Relaxed crystal structures

Co2F5 (Immm), relaxed in r2SCAN+U:
{"group": "Immm", "cell": {"a": 7.6, "b": 6.303, "c": 3.705}, "sites": [["Co", "2a", 0, 0, 0], ["Co", "2b", 0, 0.5, 0.5], ["F", "2c", 0.5, 0.5, 0], ["F", "4e", 0.2456, 0, 0], ["F", "4g", 0, 0.3095, 0]]}

Co2F5 (Cm), relaxed in r2SCAN+U:
{"group": "Cm", "cell": {"a": 12, "b": 3.111, "c": 6.894, "beta": 137.44}, "sites": [["Co", "2a", 0, 0, 0.009], ["Co", "2a", 0.5796, 0, 0.7093], ["F", "2a", 0.5975, 0, 0.2584], ["F", "2a", 0.4157, 0, 0.735], ["F", "2a", 0.1576, 0, 0.0083], ["F", "2a", -0.003, 0, 0.4688], ["F", "2a", 0.8082, 0, 0.8935]]}
